Relaxed structures: amorphous SiO2/HfO2 with an oxide layer of 50% B and 50% C

Each slab has the added oxide between SiO2 below and HfO2 above. Learned potentials melted, quenched and relaxed it. DFT then relaxed only its middle, for up to 12 steps.

A slab (B4C4Hf24O110Si24), relaxed in r2SCAN:
166
Lattice="10.5 0 0 0 10.5 0 0 0 30" pbc="T T F"
O 0.125 0.099 5.477
O 0.422 7.996 5.534
O 2.744 9.601 5.683
O 8.546 9.056 5.78
O 8.246 1.367 5.901
Si 1.164 9.407 5.942
O 8.871 6.288 6.044
O 7.656 3.997 6.085
Si 9.131 0.048 6.183
Si 9.46 7.758 6.264
O 4.395 0.877 6.633
O 6.388 6.367 6.62
O 4.925 8.612 6.698
Si 7.702 5.45 6.82
Si 7.792 2.586 6.891
Si 3.871 9.848 6.868
O 3.899 6.18 7.341
O 3.931 3.467 7.445
Si 5.206 7.167 7.381
O 6.352 2.299 7.544
O 1.158 9.436 7.554
Si 4.771 2.083 7.676
O 9.299 10.493 7.813
O 9.624 7.905 7.9
O 8.867 2.793 8.102
Si 3.706 4.853 8.276
O 7.91 5.144 8.425
Si 10.282 9.322 8.36
O 3.472 9.816 8.456
O 5.641 7.363 8.946
O 2.251 5.004 8.975
O 4.45 1.598 9.19
Si 8.786 3.986 9.213
O 4.914 4.88 9.376
O 10.222 4.649 9.453
Si 3.84 0.203 9.761
O 10.346 9.466 9.961
Si 1.175 4.675 10.12
Si 5.401 6.244 10.117
O 8.025 3.635 10.538
O 2.495 0.512 10.608
O 1.355 3.229 10.849
O 4.863 9.941 10.789
O 6.668 6.008 11.115
O 4.146 6.623 11.087
O 1.234 5.785 11.304
Si 10.12 9.319 11.553
O 9.621 7.818 11.875
O 7.37 1.74 12.036
Si 8.172 3.108 12.03
Si 2.149 0.27 12.175
O 8.987 10.284 12.19
O 1.079 9.549 12.257
Si 0.852 2.946 12.375
Si 4.891 9.767 12.421
O 9.726 3.017 12.468
Si 6.8 5.645 12.706
Si 4.172 6.78 12.702
O 1.393 1.525 12.845
O 3.561 0.063 12.944
Si 1.389 5.669 12.92
Si 7.735 0.472 12.975
O 7.383 4.148 13.005
O 4.644 8.276 12.973
O 6.359 10.111 12.989
O 1.494 4.1 13.311
O 5.312 5.79 13.333
O 2.729 6.465 13.358
O 7.871 6.614 13.409
Si 9.353 7.232 13.353
O 0.06 6.202 13.67
O 8.112 1.064 14.428
O 9.419 8.422 14.437
O 5.565 2.409 14.89
C 4.51 2.009 15.574
Hf 7.412 2.504 15.643
O 4.195 0.863 15.753
B 9.706 8.446 15.769
O 4.368 8.441 15.86
O 3.757 3.022 16.034
O 10.238 9.565 16.287
O 9.536 2.421 16.402
C 3.34 8.509 16.375
O 8.245 4.301 16.525
O 9.384 7.327 16.519
B 4.216 4.166 16.689
B 9.528 3.781 16.782
O 6.441 6.802 16.928
C 6.745 7.927 16.936
O 2.287 8.559 16.886
O 7.033 9.045 16.923
O 3.224 5.046 16.986
O 5.537 4.264 17.06
O 6.968 1.626 17.242
Hf 10.254 0.712 17.289
O 0.099 4.448 17.271
O 1.44 1.623 17.448
B 9.594 6.912 17.797
Hf 1.746 5.04 18.332
Hf 6.949 4.782 18.399
O 0.288 7.113 18.483
O 8.598 6.36 18.587
O 8.848 0.314 18.738
O 8.396 3.306 18.986
O 2.824 6.695 19.044
O 3.446 10.114 19
O 0.803 10.196 19.015
O 2.729 3.407 19.085
Hf 7.197 1.531 19.195
Hf 2.097 1.407 19.28
O 5.09 8.636 19.322
C 4.715 9.842 19.262
O 5.532 0.304 19.401
Hf 1.89 8.463 19.384
O 5.955 3.153 19.565
O 5.829 5.853 19.614
O 0.427 4.969 20.068
O 0.438 1.832 20.309
Hf 4.356 6.872 20.447
Hf 4.237 3.406 20.515
Hf 9.681 3.448 20.53
Hf 9.614 6.786 20.466
Hf 9.739 10.198 20.505
O 0.457 8.399 20.735
O 3.326 1.708 20.923
O 8.508 8.579 20.852
O 8.382 1.485 20.963
O 3.429 5.144 21.022
O 8.508 5.134 21.029
O 3.085 8.418 20.97
O 4.428 3.346 22.614
O 9.68 3.342 22.622
O 4.428 6.838 22.611
O 9.681 6.837 22.621
O 4.428 10.339 22.609
O 9.681 10.34 22.621
O 1.899 3.342 22.802
O 7.154 3.341 22.811
O 1.898 6.836 22.807
O 7.152 6.84 22.814
O 1.901 10.339 22.807
O 7.153 10.34 22.811
Hf 3.018 1.591 23.089
Hf 8.271 1.59 23.102
Hf 3.019 5.09 23.094
Hf 8.271 5.092 23.105
Hf 3.016 8.588 23.091
Hf 8.268 8.59 23.103
Hf 0.436 3.339 24.203
Hf 5.682 3.34 24.199
Hf 0.434 6.837 24.205
Hf 5.678 6.839 24.2
Hf 0.436 10.338 24.202
Hf 5.679 10.339 24.196
O 1.583 1.592 24.618
O 4.386 1.591 24.563
O 6.827 1.59 24.623
O 9.64 1.59 24.576
O 1.583 5.085 24.625
O 4.384 5.098 24.572
O 6.826 5.088 24.627
O 9.638 5.096 24.582
O 1.584 8.586 24.624
O 4.385 8.591 24.564
O 6.827 8.59 24.627
O 9.641 8.591 24.575

A slab (B4C4Hf24O110Si24), relaxed in r2SCAN:
166
Lattice="10.5 0 0 0 10.5 0 0 0 29" pbc="T T F"
O 7.008 1.477 5.034
O 7.602 4.289 5.067
O 7.91 9.407 5.119
O 3.692 1.853 5.234
O 3.615 4.779 5.334
O 8.846 6.849 5.292
O 2.352 7.379 5.41
O 5.194 10.15 5.438
O 0.074 8.82 5.642
O 2.514 9.981 5.736
Si 6.789 10.482 5.678
Si 7.038 2.917 5.804
Si 9.007 8.393 5.845
Si 7.943 5.652 5.939
Si 3.836 0.393 5.988
Si 3.943 3.288 5.988
Si 1.629 8.667 6.13
Si 2.973 6.073 6.157
O 5.534 3.272 6.344
O 6.534 6.389 6.251
O 1.665 5.462 6.908
O 8.116 2.613 6.97
O 2.869 3.189 7.218
O 4.109 6.675 7.163
O 8.678 5.124 7.303
O 6.96 10.434 7.299
O 8.649 8.45 7.443
O 0.127 3.354 7.522
O 3.984 0.674 7.593
Si 5.672 6.67 7.583
Si 1.584 4.051 7.686
Si 9.042 3.619 7.817
O 1.655 8.47 7.756
Si 7.398 9.168 8.219
O 6.181 8.06 8.278
O 5.913 5.393 8.551
Si 3.627 0.621 9.138
O 2.125 0.01 9.341
O 1.849 4.31 9.251
Si 1.632 8.947 9.293
O 8.691 3.333 9.365
O 7.914 9.796 9.611
O 3.743 2.106 9.759
O 4.775 10.238 9.894
O 0.171 8.649 9.951
Si 5.9 5.263 10.179
O 10.179 5.47 10.182
O 2.689 8.203 10.295
O 5.684 3.715 10.64
Si 0.971 4.523 10.566
O 7.331 5.96 10.609
O 4.592 5.978 10.842
Si 9.127 2.951 10.889
O 0.27 3.09 11.014
Si 4.532 2.641 11.06
Si 8.86 5.73 11.139
Si 8.041 10.395 11.122
O 8.436 1.503 11.183
Si 10.26 8.475 11.534
Si 5.126 10.377 11.485
O 1.981 5.29 11.588
O 5.283 1.445 11.826
O 8.661 4.232 11.85
O 6.64 9.89 11.808
O 9.407 7.097 11.873
Si 2.735 8.546 11.904
O 9.258 9.683 11.905
Si 3.473 5.828 12.031
O 3.365 3.024 12.112
O 3.825 9.723 12.226
O 1.165 8.725 12.34
O 3.31 7.276 12.688
B 3.415 3.669 13.325
O 4.028 4.907 13.256
O 6.151 6.889 14.071
O 10.442 4.077 14.225
O 9.13 1.317 14.257
O 2.867 3.196 14.449
C 9.991 0.587 14.544
C 9.335 4.123 14.603
O 0.352 10.368 14.852
O 8.245 4.189 14.984
C 5.677 6.35 14.965
O 6.401 0.982 15.134
O 2.009 5.851 15.246
C 5.882 1.87 15.664
O 8.436 8.831 15.787
O 5.207 5.768 15.875
B 1.008 6.425 15.949
Hf 1.824 3.933 15.96
O 0.554 7.683 16.027
O 5.345 2.769 16.169
O 0.523 2.536 16.526
O 6.079 8.967 16.634
B 7.429 9.19 16.622
O 0.369 5.398 16.749
Hf 9.893 8.689 17.291
O 3.032 4.084 17.631
O 8.013 9.716 17.81
O 3.155 10.129 17.792
O 7.957 1.798 18.025
O 8.755 7.111 17.982
O 3.504 7.18 17.956
Hf 9.999 1.845 18.061
Hf 4.764 5.436 18.076
Hf 4.827 8.931 18.204
O 0.313 10.366 18.21
O 9.494 3.777 18.479
O 5.934 6.947 18.488
O 5.446 0.487 18.579
O 6.184 4.225 18.558
Hf 10.053 5.686 18.585
O 0.651 7.589 18.782
Hf 2.117 0.097 19.268
O 1.25 2.046 19.286
Hf 7.463 0.216 19.52
B 5.128 1.456 19.462
Hf 7.703 3.397 19.48
Hf 2.424 3.614 19.545
Hf 2.353 7.053 19.557
Hf 7.536 7.45 19.619
O 1.208 5.195 19.671
O 3.802 1.805 19.843
O 6.188 9.014 19.789
O 3.772 5.324 19.931
O 8.533 5.486 20.033
O 3.247 8.884 20.017
O 8.97 1.705 20.133
O 6.215 1.96 20.13
O 8.78 8.973 20.091
O 2.402 0.133 21.69
O 7.652 0.115 21.689
O 2.403 3.627 21.683
O 7.652 3.616 21.684
O 2.402 7.135 21.686
O 7.652 7.119 21.687
O 4.932 0.124 21.882
O 10.181 0.126 21.885
O 4.931 3.624 21.879
O 10.181 3.623 21.885
O 4.931 7.127 21.881
O 10.179 7.128 21.886
Hf 3.816 1.874 22.168
Hf 9.067 1.873 22.171
Hf 3.819 5.375 22.165
Hf 9.069 5.373 22.17
Hf 3.815 8.876 22.172
Hf 9.065 8.876 22.174
Hf 1.152 0.129 23.276
Hf 6.401 0.119 23.273
Hf 1.157 3.626 23.271
Hf 6.404 3.619 23.269
Hf 1.154 7.129 23.273
Hf 6.402 7.119 23.272
O 2.45 1.882 23.645
O 7.696 1.867 23.642
O 2.453 5.379 23.637
O 7.701 5.363 23.642
O 2.447 8.88 23.647
O 7.696 8.864 23.648
O 0.006 1.878 23.701
O 5.255 1.872 23.696
O 0.012 5.378 23.696
O 5.259 5.372 23.693
O 0.005 8.881 23.702
O 5.254 8.872 23.7

A slab (B4C4Hf24O110Si24), relaxed in r2SCAN:
166
Lattice="10.5 0 0 0 10.5 0 0 0 30" pbc="T T F"
O 0.666 5.363 5.445
O 9.705 2.914 5.527
O 2.442 7.147 5.814
O 4.953 0.424 5.885
O 10.183 0.298 5.954
O 7.594 1.298 5.965
O 0.193 8.203 6.051
O 2.316 9.972 6.051
Si 9.18 1.547 6.303
Si 10.303 4.247 6.26
O 4.221 5.457 6.293
Si 0.956 6.766 6.268
O 5.508 2.968 6.421
O 4.506 8.368 6.513
Si 0.749 9.684 6.517
Si 6.073 1.426 6.567
O 6.653 5.391 6.558
Si 3.874 9.891 6.588
O 9.153 5.271 6.719
Si 3.725 6.947 6.75
Si 5.353 4.503 6.938
O 0.578 3.699 7.582
Si 7.882 5.614 7.564
O 9.308 1.839 7.902
O 0.909 6.389 7.867
O 6.154 0.969 8.133
O 7.91 7.113 8.214
O 0.769 9.697 8.15
O 3.804 10.355 8.152
O 3.369 6.848 8.347
O 5.13 4.514 8.559
Si 10.492 2.656 8.677
O 7.689 4.542 8.785
Si 4.909 0.551 9.102
O 1.204 1.643 9.055
Si 2.011 6.292 9.053
Si 0.575 0.143 9.444
Si 6.335 4.715 9.643
O 2.267 4.824 9.688
O 4.365 1.917 9.785
Si 7.847 7.023 9.901
O 9.484 0.076 9.973
O 9.957 3.213 10.091
O 6.422 6.244 10.222
O 1.572 7.246 10.296
O 5.387 10.096 10.303
O 8.029 8.489 10.502
O 6.402 3.499 10.685
O 8.961 6.131 10.705
O 1.38 10.284 10.8
Si 5.049 2.69 11.038
Si 2.61 4.393 11.221
Si 8.668 9.803 11.193
O 4.09 3.88 11.48
Si 0.031 3.065 11.61
O 1.634 3.204 11.629
Si 5.709 0.016 11.844
Si 1.663 7.035 11.91
O 7.341 10.397 11.965
O 5.402 1.589 12.148
Si 0.65 0.15 12.226
O 2.47 5.665 12.186
Si 9.434 5.846 12.238
O 10.37 1.595 12.273
O 9.85 9.63 12.334
O 9.856 4.282 12.418
O 0.188 6.835 12.531
O 2.487 8.186 12.633
O 4.603 9.775 12.768
O 1.887 0.056 13.275
O 8.263 6.121 13.324
Si 3.121 9.454 13.383
O 4.976 6.74 13.631
O 7.445 2.906 13.916
C 4.859 5.62 13.913
O 4.736 4.5 14.193
C 6.636 2.447 14.613
B 8.343 5.92 14.693
O 7.244 9.722 14.803
O 3.389 9.143 14.932
O 5.866 1.962 15.332
O 0.073 2.703 15.303
O 9.582 5.891 15.302
O 7.219 5.744 15.43
C 8.003 10.038 15.61
C 9.631 2.86 15.943
B 3.807 9.783 16.063
O 3.185 0.479 16.385
O 2.17 6.009 16.416
O 8.788 10.417 16.396
O 8.674 3.008 16.604
Hf 0.27 6.17 16.823
O 4.755 9.211 16.85
O 4.525 5.998 16.887
Hf 6.46 6.48 17.111
O 7.812 7.943 17.112
B 3.255 5.739 17.221
B 3.112 1.088 17.608
O 2.568 2.317 17.775
O 10.496 4.66 18.048
O 0.08 7.733 17.965
O 7.334 5.281 18.449
O 2.934 5.17 18.486
Hf 8.599 8.921 18.624
O 3.562 0.35 18.716
Hf 4.97 9.105 18.816
O 6.861 10.047 18.858
Hf 1.541 3.505 19.026
Hf 8.665 3.788 18.964
O 5.899 7.362 19.018
O 10.372 10.013 18.977
O 3.277 7.94 19.133
O 7.528 2.274 19.158
O 10.217 2.502 19.297
Hf 1.369 8.463 19.435
O 8.398 7.645 20.037
O 1.821 1.955 20.339
Hf 0.037 0.841 20.441
Hf 6.797 0.942 20.361
Hf 3.209 6.073 20.356
Hf 7.026 6.204 20.379
O 5.143 2.104 20.46
O 1.42 6.995 20.591
Hf 3.556 1.101 20.679
O 1.994 4.482 20.713
O 8.438 4.67 20.709
O 5.043 9.983 20.74
O 8.649 0.161 20.846
O 5.136 5.469 20.797
O 1.681 9.97 20.795
O 3.401 2.928 22.4
O 6.899 2.932 22.399
O 10.398 2.93 22.405
O 3.401 8.179 22.398
O 6.9 8.181 22.39
O 10.407 8.181 22.387
O 3.405 0.207 22.596
O 6.902 0.209 22.591
O 10.404 0.211 22.584
O 3.404 5.455 22.59
O 6.904 5.459 22.588
O 10.406 5.456 22.589
Hf 1.654 4.34 22.884
Hf 5.154 4.342 22.879
Hf 8.652 4.344 22.884
Hf 1.653 9.593 22.875
Hf 5.154 9.593 22.881
Hf 8.653 9.596 22.869
Hf 3.404 1.679 23.985
Hf 6.904 1.68 23.983
Hf 10.403 1.675 23.985
Hf 3.405 6.926 23.98
Hf 6.905 6.931 23.976
Hf 10.406 6.933 23.973
O 8.655 8.227 24.34
O 1.65 0.53 24.404
O 5.156 0.53 24.412
O 8.656 0.532 24.401
O 1.653 2.972 24.36
O 5.151 2.973 24.354
O 8.647 2.976 24.361
O 1.656 5.782 24.405
O 5.155 5.78 24.404
O 8.655 5.787 24.403
O 1.648 8.225 24.35
O 5.157 8.222 24.353

A slab (B4C4Hf24O110Si24), relaxed in r2SCAN:
166
Lattice="10.5 0 0 0 10.5 0 0 0 30" pbc="T T F"
O 9.567 7.525 5.325
O 6.724 8.22 5.304
O 1.742 6.793 5.781
O 4.538 7.1 5.825
Si 8.147 7.855 6.093
Si 5.357 8.448 6.242
Si 0.199 6.823 6.303
O 7.968 3.675 6.474
O 10.166 5.298 6.553
Si 3.17 6.574 6.553
O 4.016 9.436 6.584
O 6.979 1.038 6.766
O 5.403 3.307 6.754
O 3.407 5.007 6.805
O 7.877 6.436 6.938
O 8.493 9.266 6.875
Si 6.842 2.643 7.102
Si 8.683 5.002 7.159
O 6.141 8.973 7.599
Si 7.304 10.127 7.587
Si 4.506 4.257 7.72
O 0.11 7.643 7.705
O 3.148 7.397 7.958
Si 3.329 9.028 8.033
O 1.824 9.548 8.282
O 5.345 5.358 8.634
O 6.963 2.756 8.712
O 3.683 3.305 8.732
O 8.854 4.557 8.733
Si 0.592 8.653 8.869
O 7.638 0.006 9.113
O 4.172 9.455 9.348
O 9.391 1.949 9.359
O 10.077 9.801 9.353
Si 8.324 3.193 9.457
Si 9.039 0.418 9.818
O 0.912 7.692 10.124
Si 5.391 5.778 10.212
Si 3.416 3.627 10.292
O 1.982 4.406 10.419
O 4.604 7.152 10.421
O 6.863 6.041 10.837
Si 4.494 8.716 10.773
O 4.591 4.562 10.939
O 7.798 3.366 10.967
O 3.353 2.255 11.15
O 8.946 0.391 11.416
O 5.868 9.327 11.409
O 9.201 7.092 11.505
Si 0.29 7.423 11.59
O 10.149 3.967 11.653
Si 1.137 4.57 11.795
O 3.393 8.765 11.988
Si 7.811 6.489 12.085
O 1.046 6.127 12.232
O 1.464 0.909 12.304
Si 8.683 3.685 12.276
O 0.514 8.769 12.432
Si 2.534 2.11 12.539
O 1.872 3.583 12.856
O 8.145 5.096 12.913
Si 8.744 0.7 12.985
O 7.104 7.652 12.994
Si 6.39 9.14 12.952
O 8.651 2.333 13.201
Si 0.96 10.125 13.184
O 7.414 10.34 13.402
Si 3.498 8.75 13.644
O 10.044 0.165 13.829
O 3.461 1.856 13.822
O 5.063 9.213 13.905
O 2.244 9.722 14.101
O 6.473 3.348 14.343
O 3.271 7.376 14.46
C 5.669 2.928 15.009
O 1.241 3.084 15.454
Hf 3.337 2.55 15.653
O 3.58 4.449 15.893
O 0.871 5.474 15.999
B 0.524 4.167 16.058
Hf 3.376 6.413 16.187
O 3.369 0.286 16.538
O 10.152 9.241 16.544
O 1.5 2.201 16.627
O 9.418 0.94 16.741
O 5.189 6.797 16.66
C 9.797 10.336 16.659
O 9.998 3.768 16.88
O 8.331 6.46 16.896
O 4.323 2.011 17.46
C 3.667 0.741 17.636
Hf 9.988 5.775 17.654
O 6.939 8.939 17.732
O 6.498 2.894 17.896
Hf 6.715 6.895 17.893
O 2.6 7.186 17.889
B 5.304 2.531 18.368
Hf 0.317 2.479 18.47
C 7.112 9.888 18.572
O 0.858 0.635 18.68
O 3.476 0.378 18.798
O 1.104 4.477 18.772
O 6.1 0.096 18.916
O 5.879 5.286 18.986
O 10.413 7.183 18.965
O 8.289 10.137 19.011
B 2.879 7.711 19.112
O 8.739 5.089 19.156
O 9.102 2.412 19.464
Hf 7.291 3.69 19.612
O 4.959 2.604 19.676
O 4.076 7.533 19.75
O 1.819 8.413 19.838
O 7.136 7.31 20.008
B 0.524 7.881 19.986
O 1.569 2.433 20.309
Hf 1.793 0.39 20.419
Hf 1.745 4.372 20.637
Hf 8.649 0.814 20.73
Hf 5.417 0.87 20.746
Hf 5.307 6.225 20.664
Hf 8.871 6.436 20.753
O 7.106 2.181 20.942
O 3.615 5.024 21.119
O 10.282 7.904 21.102
O 10.491 0.041 21.213
O 7.083 5.032 21.248
O 10.486 5.021 21.248
O 3.638 10.477 21.242
O 7.017 10.206 21.293
O 1.795 1.029 22.874
O 5.306 1.03 22.872
O 8.8 1.036 22.872
O 1.803 6.278 22.867
O 5.298 6.281 22.869
O 8.799 6.284 22.866
O 1.8 3.749 23.063
O 5.299 3.751 23.059
O 8.799 3.756 23.067
O 1.798 9.001 23.064
O 5.299 9.003 23.068
O 8.798 9.006 23.063
Hf 0.051 4.868 23.349
Hf 3.55 4.867 23.35
Hf 7.048 4.87 23.349
Hf 0.048 10.121 23.355
Hf 3.548 10.115 23.355
Hf 7.049 10.121 23.356
Hf 1.798 2.282 24.457
Hf 5.3 2.284 24.454
Hf 8.799 2.283 24.458
Hf 1.798 7.529 24.453
Hf 5.298 7.53 24.455
Hf 8.798 7.534 24.451
O 0.046 0.988 24.832
O 3.551 0.987 24.824
O 7.053 0.989 24.832
O 0.051 6.237 24.821
O 3.549 6.234 24.825
O 7.048 6.238 24.824
O 0.05 3.431 24.881
O 3.55 3.429 24.88
O 7.047 3.432 24.878
O 0.047 8.678 24.88
O 3.546 8.677 24.883
O 7.049 8.679 24.881

A slab (B4C4Hf24O110Si24), relaxed in r2SCAN:
166
Lattice="10.5 0 0 0 10.5 0 0 0 30" pbc="T T F"
O 8.241 4.316 5.458
O 5.349 4.508 5.59
O 0.232 5.026 5.577
O 10.277 2.437 5.979
O 2.716 5.594 5.991
O 0.695 7.567 6.048
Si 9.689 3.949 6.163
O 0.072 10.287 6.226
Si 6.854 4.629 6.272
O 8.18 1.117 6.42
Si 1.188 6.043 6.395
O 2.595 9.152 6.406
Si 3.985 4.705 6.516
O 5.634 1.477 6.639
Si 0.996 9.025 6.714
Si 9.772 1.103 6.778
O 3.477 3.138 6.755
O 6.851 6.189 6.782
O 5.046 8.304 7.219
Si 7.044 1.832 7.334
O 6.988 3.467 7.424
Si 4.295 1.884 7.452
Si 3.743 9.258 7.556
Si 5.669 6.847 7.722
O 3.729 0.395 7.769
O 9.613 4.097 7.791
O 4.532 5.652 7.766
O 0.929 5.877 8.006
O 0.747 9.041 8.325
O 9.845 1.242 8.429
O 7.288 1.22 8.831
O 4.702 2.615 8.836
Si 10.188 5.199 8.829
O 8.351 8.765 8.803
O 3.22 8.6 8.949
O 8.946 6.193 9.113
O 6.398 7.083 9.147
Si 8.705 0.759 9.473
Si 7.926 7.355 9.618
Si 1.718 8.751 9.594
O 8.791 9.656 9.855
O 2.726 3.67 10.117
O 0.189 4.418 10.134
Si 4.038 2.758 10.284
O 1.223 7.441 10.408
O 1.712 10.01 10.633
O 3.673 1.28 10.806
O 7.941 4.165 10.898
O 8.923 1.327 10.973
Si 1.463 4.052 11.05
O 7.924 7.542 11.215
O 4.987 3.434 11.435
Si 2.636 0.362 11.647
C 8.63 4.605 11.754
O 1.065 2.742 11.934
O 1.825 5.329 11.939
Si 1.774 6.948 11.88
O 3.298 7.498 11.887
O 5.723 8.588 12.215
Si 8.141 0.918 12.341
O 6.614 1.512 12.25
Si 7.315 8.389 12.48
C 1.608 1.667 12.611
Si 5.9 2.876 12.617
O 9.308 5.033 12.616
O 8.023 9.85 12.556
O 3.497 9.965 12.67
Si 4.213 8.486 12.794
O 0.766 7.529 13.002
O 6.795 3.904 13.445
O 8.903 1.768 13.483
O 1.476 1.578 13.793
O 4.611 2.268 13.752
O 7.584 7.634 13.844
B 0.589 7.036 14.304
O 4.196 7.849 14.252
C 4.099 2.089 14.806
O 1.64 6.328 14.78
C 8.924 1.793 14.863
Si 7.376 4.139 15.004
O 9.967 7.363 14.994
O 8.144 5.511 15.17
Si 8.368 7.139 15.209
O 8.394 2.903 15.34
B 4.871 8.137 15.441
O 9.423 0.945 15.521
O 3.508 1.876 15.742
B 1.849 5.289 15.725
O 5.126 9.499 15.675
O 6.066 3.996 15.888
O 3.146 4.847 15.859
O 5.262 7.144 16.241
O 0.842 4.732 16.416
O 7.774 7.826 16.513
O 5.981 0.952 16.672
B 5.445 10.214 16.807
Hf 4.69 4.841 17.013
O 4.558 3.158 18.124
O 2.362 6.666 18.123
Hf 6.432 7.542 18.064
O 5.267 9.711 18.089
O 2.309 9.884 18.212
O 10.063 2.74 18.29
O 2.01 2.776 18.254
O 10.262 9.846 18.326
Hf 0.729 4.484 18.38
O 4.933 6.18 18.416
O 10.316 6.455 18.392
Hf 6.055 1.705 18.54
O 7.481 5.965 18.531
Hf 1.033 1.058 18.701
Hf 1.1 8.132 18.664
O 7.167 3.266 18.873
O 7.702 0.87 19.422
O 7.69 8.316 19.488
Hf 8.781 2.732 19.783
Hf 3.363 3.038 19.834
Hf 3.529 6.39 19.837
Hf 8.894 6.478 19.752
Hf 3.671 9.808 19.758
Hf 8.928 9.843 19.809
O 2.142 4.713 19.854
O 2.389 1.077 20.129
O 4.896 1.183 20.123
O 9.778 4.58 20.163
O 4.858 8.122 20.229
O 2.34 8.202 20.185
O 10.152 1.099 20.302
O 10.161 8.14 20.309
O 4.619 4.598 20.393
O 3.648 2.876 21.937
O 8.897 2.87 21.938
O 3.646 6.371 21.937
O 8.896 6.374 21.937
O 3.646 9.87 21.936
O 8.896 9.872 21.938
O 0.927 2.871 22.133
O 6.175 2.871 22.135
O 0.925 6.367 22.134
O 6.175 6.373 22.132
O 0.923 9.87 22.134
O 6.176 9.872 22.134
Hf 5.064 1.121 22.418
Hf 10.312 1.121 22.42
Hf 5.061 4.622 22.42
Hf 10.312 4.619 22.42
Hf 5.061 8.123 22.419
Hf 10.311 8.118 22.419
Hf 2.399 2.87 23.523
Hf 7.649 2.871 23.524
Hf 2.399 6.368 23.523
Hf 7.647 6.372 23.522
Hf 2.398 9.869 23.521
Hf 7.65 9.871 23.525
O 1.254 1.121 23.946
O 3.696 1.123 23.889
O 6.503 1.121 23.949
O 8.946 1.124 23.895
O 1.252 4.619 23.95
O 3.695 4.624 23.896
O 6.502 4.623 23.947
O 8.943 4.622 23.892
O 1.255 8.119 23.944
O 3.696 8.121 23.894
O 6.504 8.124 23.946
O 8.947 8.121 23.896

A slab (B4C4Hf24O110Si24), relaxed in r2SCAN:
166
Lattice="10.5 0 0 0 10.5 0 0 0 29" pbc="T T F"
O 6.974 1.133 5.016
O 1.548 0.157 5.24
O 4.211 0.313 5.197
O 9.504 0.503 5.206
O 8.792 3.213 5.206
Si 8.408 1.641 5.605
O 10.424 8.464 5.734
Si 5.689 0.572 5.867
Si 2.854 0.858 5.912
O 9.564 5.928 5.854
Si 0.152 10.073 5.899
O 3.076 2.492 5.987
O 7.142 5.053 6.133
Si 8.686 4.574 6.151
O 6.045 9.573 6.361
Si 9.586 7.378 6.631
O 4.683 4.481 6.75
O 8.088 7.968 6.73
O 5.433 1.809 6.903
Si 4.251 2.934 7.049
O 8.391 1.663 7.239
Si 5.97 5.375 7.196
O 5.741 6.997 7.275
Si 6.633 8.383 7.274
O 2.651 0.529 7.523
O 0.215 10.229 7.535
O 0.504 2.255 7.577
O 9.149 4.119 7.645
Si 9.465 2.589 8.041
Si 1.196 0.878 8.156
O 10.138 7.206 8.164
O 3.826 2.789 8.588
O 6.43 4.784 8.632
O 6.766 9.087 8.716
O 9.385 2.203 9.611
Si 10.222 6.793 9.688
O 1.237 1.049 9.752
O 10.426 5.198 9.925
Si 3.633 3.311 10.087
O 2.294 4.177 10.129
Si 6.056 9.322 10.158
Si 6.293 4.754 10.265
O 5.708 0.397 10.396
O 8.885 7.232 10.428
O 0.947 7.567 10.406
O 4.687 8.487 10.542
O 4.767 4.351 10.576
Si 0.06 1.746 10.652
O 3.608 1.984 11.02
O 7.176 3.596 11.019
Si 0.973 4.53 10.963
O 6.649 6.165 10.969
O 7.08 8.8 11.29
O 0.447 3.091 11.489
Si 7.682 7.312 11.472
Si 4.749 0.99 11.588
O 10.171 0.59 11.678
Si 1.28 7.277 11.971
O 1.285 5.636 12.123
Si 4.132 8.608 12.088
O 2.686 7.964 12.258
Si 7.01 2.784 12.414
O 4.149 10.214 12.392
O 5.635 1.959 12.547
O 8.189 1.773 12.705
O 8.205 7.181 13.016
O 0.203 7.919 12.962
Si 9.315 0.671 13.05
O 5.016 7.787 13.172
O 8.742 9.7 13.333
O 5.742 5.607 13.533
O 7.09 3.846 13.681
Si 9.293 8.23 13.682
O 3.252 4.444 14.135
B 5.1 6.79 14.079
C 6.594 4.911 14.223
O 10.24 1.127 14.262
C 2.162 4.053 14.258
O 1.096 3.623 14.374
O 3.41 1.489 14.581
C 4.308 2.056 15.044
O 4.654 6.775 15.341
O 9.618 8.196 15.26
O 6.943 5.255 15.352
O 6.435 9.103 15.409
O 5.193 2.627 15.546
B 10.21 1.066 15.633
O 9.5 4.977 15.632
O 1.209 6.036 16.083
O 9.027 0.99 16.323
O 0.909 1.069 16.279
B 0.059 5.403 16.324
C 5.93 9.376 16.461
B 9.434 7.975 16.578
O 5.396 0.008 16.803
O 8.286 7.383 17.029
Hf 8.149 5.463 17.1
Hf 4.708 6.569 17.285
O 10.415 8.229 17.543
O 5.854 8.418 17.495
O 6.193 5.295 17.751
O 3.198 5.375 17.797
O 10.228 5.46 17.772
O 3.15 7.899 17.819
O 3.21 2.641 17.897
O 10.149 2.806 17.961
Hf 1.551 6.599 18.044
Hf 1.401 1.542 18.103
O 6.641 2.305 18.102
Hf 8.563 1.422 18.207
Hf 4.759 1.299 18.287
O 2.864 0.192 18.535
O 8.055 10.066 18.815
O 10.444 0.37 18.969
O 8.264 4.881 19.117
Hf 9.95 9.024 19.405
Hf 6.465 3.933 19.47
Hf 3.156 4.045 19.464
Hf 10.144 4.047 19.493
Hf 6.613 8.814 19.463
Hf 3.347 9.021 19.47
O 5.138 10.243 19.539
O 1.41 5.24 19.609
O 1.356 8.08 19.776
O 4.823 2.477 19.95
O 1.396 2.664 19.922
O 4.842 4.977 19.866
O 4.907 7.713 19.904
O 8.496 2.526 19.988
O 8.369 7.816 19.966
O 3.127 3.731 21.584
O 6.638 3.729 21.587
O 10.134 3.731 21.587
O 3.13 8.978 21.579
O 6.638 8.979 21.581
O 10.133 8.979 21.58
O 3.129 1.202 21.779
O 6.635 1.201 21.776
O 10.131 1.202 21.782
O 6.631 6.449 21.776
O 10.13 6.45 21.78
O 3.133 6.451 21.78
Hf 1.38 2.318 22.071
Hf 4.882 2.315 22.063
Hf 8.383 2.319 22.069
Hf 1.38 7.565 22.061
Hf 4.883 7.565 22.064
Hf 8.382 7.567 22.062
Hf 3.13 4.979 23.171
Hf 6.631 4.981 23.17
Hf 10.131 4.98 23.173
Hf 3.13 10.226 23.166
Hf 6.633 10.23 23.166
Hf 10.131 10.227 23.167
O 1.383 3.683 23.547
O 4.878 3.684 23.535
O 8.386 3.685 23.545
O 1.384 8.93 23.536
O 4.883 8.934 23.535
O 8.384 8.933 23.537
O 1.38 0.873 23.597
O 4.882 0.874 23.589
O 8.381 0.876 23.596
O 1.38 6.127 23.594
O 4.883 6.127 23.597
O 8.377 6.128 23.594
